Relaxed crystal structures

Ba2TiMoO6 (I4/mmm), relaxed in r2SCAN+U:
{"group": "I4/mmm", "cell": {"a": 5.681, "c": 8.179}, "sites": [["Ba", "4d", 0, 0.5, 0.25], ["Ti", "2a", 0, 0, 0], ["Mo", "2b", 0, 0, 0.5], ["O", "4e", 0, 0, 0.241], ["O", "8h", 0.2487, 0.2487, 0]]}

Ba2LuMoO6 (Immm), relaxed in r2SCAN+U:
{"group": "Immm", "cell": {"a": 5.843, "b": 5.91, "c": 8.395}, "sites": [["Ba", "4i", 0, 0, 0.2502], ["Lu", "2b", 0, 0.5, 0.5], ["Mo", "2d", 0.5, 0, 0.5], ["O", "4j", 0.5, 0, 0.2604], ["O", "8n", 0.2339, 0.2616, 0]]}

Ba2MoReO6 (Fm-3m), relaxed in r2SCAN+U:
{"group": "Fm-3m", "cell": {"a": 8.152}, "sites": [["Ba", "8c", 0.25, 0.25, 0.25], ["Re", "4a", 0, 0, 0], ["Mo", "4b", 0.5, 0.5, 0.5], ["O", "24e", 0.2413, 0, 0]]}

Ac2TiMoO6 (P21/c), relaxed in r2SCAN+U:
{"group": "P2_1/n", "cell": {"a": 5.802, "b": 5.772, "c": 8.134, "beta": 89.34}, "sites": [["Ac", "4e", 0.9937, 0.0371, 0.2481], ["Ti", "2c", 0, 0.5, 0], ["Mo", "2b", 0.5, 0, 0], ["O", "4e", 0.0735, 0.4913, 0.2441], ["O", "4e", 0.7185, 0.2916, 0.0357], ["O", "4e", 0.2122, 0.2169, 0.9575]]}

Ra2TiMoO6 (I4/mmm), relaxed in r2SCAN+U:
{"group": "I4/mmm", "cell": {"a": 5.756, "c": 8.282}, "sites": [["Ra", "4d", 0, 0.5, 0.25], ["Ti", "2a", 0, 0, 0], ["Mo", "2b", 0, 0, 0.5], ["O", "4e", 0, 0, 0.2394], ["O", "8h", 0.2495, 0.2495, 0]]}

Ba2WMoO6 (I4/mmm), relaxed in r2SCAN+U:
{"group": "I4/mmm", "cell": {"a": 5.849, "c": 8.055}, "sites": [["Ba", "4d", 0, 0.5, 0.25], ["W", "2a", 0, 0, 0], ["Mo", "2b", 0, 0, 0.5], ["O", "4e", 0, 0, 0.2381], ["O", "8h", 0.244, 0.244, 0]]}

Ba2OsMoO6 (Fm-3m), relaxed in r2SCAN+U:
{"group": "Fm-3m", "cell": {"a": 8.135}, "sites": [["Ba", "8c", 0.25, 0.25, 0.25], ["Os", "4a", 0, 0, 0], ["Mo", "4b", 0.5, 0.5, 0.5], ["O", "24e", 0.2427, 0, 0]]}

Ba2HfMoO6 (I4/mmm), relaxed in r2SCAN+U:
{"group": "I4/mmm", "cell": {"a": 5.805, "c": 8.376}, "sites": [["Ba", "4d", 0, 0.5, 0.25], ["Hf", "2a", 0, 0, 0], ["Mo", "2b", 0, 0, 0.5], ["O", "4e", 0, 0, 0.2477], ["O", "8h", 0.2542, 0.2542, 0]]}

Ba2HfMoO6 (P4/mmm), relaxed in r2SCAN+U:
{"group": "P4/mmm", "cell": {"a": 5.879, "c": 4.076}, "sites": [["Ba", "2e", 0, 0.5, 0.5], ["Hf", "1a", 0, 0, 0], ["Mo", "1c", 0.5, 0.5, 0], ["O", "4j", 0.2515, 0.2515, 0], ["O", "1b", 0, 0, 0.5], ["O", "1d", 0.5, 0.5, 0.5]]}

Pb2TaMoO6 (C2/m), relaxed in r2SCAN+U:
{"group": "C2/m", "cell": {"a": 9.893, "b": 5.719, "c": 5.801, "beta": 125.34}, "sites": [["Pb", "4i", 0.2518, 0, 0.7644], ["Ta", "2a", 0, 0, 0], ["Mo", "2d", 0, 0.5, 0.5], ["O", "4i", 0.2407, 0, 0.304], ["O", "8j", 0.0379, 0.2452, 0.7984]]}

Pb2HfMoO6 (P-1), relaxed in r2SCAN+U:
{"group": "P-1", "cell": {"a": 5.7, "b": 5.705, "c": 5.771, "alpha": 60.41, "beta": 60.72, "gamma": 89.62}, "sites": [["Pb", "2i", 0.233, 0.7337, 0.5041], ["Hf", "1a", 0, 0, 0], ["Mo", "1e", 0.5, 0.5, 0], ["O", "2i", 0.2099, 0.2924, 0.0057], ["O", "2i", 0.2124, 0.2859, 0.5024], ["O", "2i", 0.3148, 0.8065, 0.9579]]}

Ba2HfMoO6 (P4/mmm), relaxed in HSE06:
{"group": "P4/mmm", "cell": {"a": 5.848, "c": 4.07}, "sites": [["Ba", "2e", 0, 0.5, 0.5], ["Hf", "1a", 0, 0, 0], ["Mo", "1c", 0.5, 0.5, 0], ["O", "4j", 0.2529, 0.2529, 0], ["O", "1b", 0, 0, 0.5], ["O", "1d", 0.5, 0.5, 0.5]]}
